Relaxed crystal structures

TiNi6Si (Fm-3m), relaxed in r2SCAN:
{"group": "Fm-3m", "cell": {"a": 7.031}, "sites": [["Ti", "4a", 0, 0, 0], ["Si", "4b", 0.5, 0.5, 0.5], ["Ni", "24d", 0, 0.25, 0.25]]}

Ni (Fm-3m), no spin, relaxed in r2SCAN:
{"group": "Fm-3m", "cell": {"a": 3.462}, "sites": [["Ni", "4a", 0, 0, 0]]}

Ru4Be3Si (P4/mmm), relaxed in r2SCAN:
{"group": "P4/mmm", "cell": {"a": 3.98, "c": 5.603}, "sites": [["Si", "1a", 0, 0, 0], ["Be", "1c", 0.5, 0.5, 0], ["Be", "1b", 0, 0, 0.5], ["Be", "1d", 0.5, 0.5, 0.5], ["Ru", "4i", 0, 0.5, 0.255]]}

TiIr5Si (P4/mmm), relaxed in r2SCAN:
{"group": "P4/mmm", "cell": {"a": 3.928, "c": 6.59}, "sites": [["Ir", "1a", 0, 0, 0], ["Ir", "4i", 0, 0.5, 0.2846], ["Ti", "1c", 0.5, 0.5, 0], ["Si", "1b", 0, 0, 0.5]]}

Ni4RhBe4Si (P4/m), relaxed in r2SCAN:
{"group": "P4/m", "cell": {"a": 5.824, "c": 2.814}, "sites": [["Si", "1a", 0, 0, 0], ["Be", "4j", 0.1985, 0.3979, 0], ["Ni", "4k", 0.3022, 0.0923, 0.5], ["Rh", "1d", 0.5, 0.5, 0.5]]}

Co2Rh2Be3Si (P-4m2), relaxed in r2SCAN:
{"group": "P-4m2", "cell": {"a": 3.848, "c": 5.423}, "sites": [["Si", "1a", 0, 0, 0], ["Be", "1b", 0.5, 0.5, 0], ["Be", "1c", 0.5, 0.5, 0.5], ["Be", "1d", 0, 0, 0.5], ["Co", "2g", 0, 0.5, 0.2507], ["Rh", "2g", 0, 0.5, 0.7439]]}

HfNi2Si2 (I4/mmm), relaxed in PBEsol:
{"group": "I4/mmm", "cell": {"a": 3.715, "c": 9.593}, "sites": [["Hf", "2a", 0, 0, 0], ["Ni", "4d", 0, 0.5, 0.25], ["Si", "4e", 0, 0, 0.3804]]}

HfNi4Be2Si2 (P4/mmm), relaxed in r2SCAN:
{"group": "P4/mmm", "cell": {"a": 3.669, "c": 7.518}, "sites": [["Hf", "1a", 0, 0, 0], ["Si", "2h", 0.5, 0.5, 0.1517], ["Ni", "4i", 0, 0.5, 0.3246], ["Be", "1b", 0, 0, 0.5], ["Be", "1d", 0.5, 0.5, 0.5]]}

Ta3W2SiB2 (I4cm), relaxed in r2SCAN:
{"group": "I4cm", "cell": {"a": 6.147, "c": 11.278}, "sites": [["Ta", "4a", 0, 0, 0], ["W", "8c", 0.1633, 0.6633, 0.137], ["Ta", "8c", 0.166, 0.666, 0.855], ["Si", "4a", 0, 0, 0.2443], ["B", "8c", 0.3804, 0.8804, -0.0017]]}

NiRhBeSi (Pmmm), relaxed in r2SCAN:
{"group": "Pmmm", "cell": {"a": 3.819, "b": 3.665, "c": 3.097}, "sites": [["Si", "1a", 0, 0, 0], ["Be", "1f", 0.5, 0.5, 0], ["Rh", "1d", 0.5, 0, 0.5], ["Ni", "1g", 0, 0.5, 0.5]]}

Ir4Be3Si (I4/mmm), relaxed in r2SCAN:
{"group": "I4/mmm", "cell": {"a": 4.002, "c": 11.288}, "sites": [["Si", "2a", 0, 0, 0], ["Be", "2b", 0, 0, 0.5], ["Be", "4e", 0, 0, 0.2563], ["Ir", "8g", 0, 0.5, 0.1263]]}
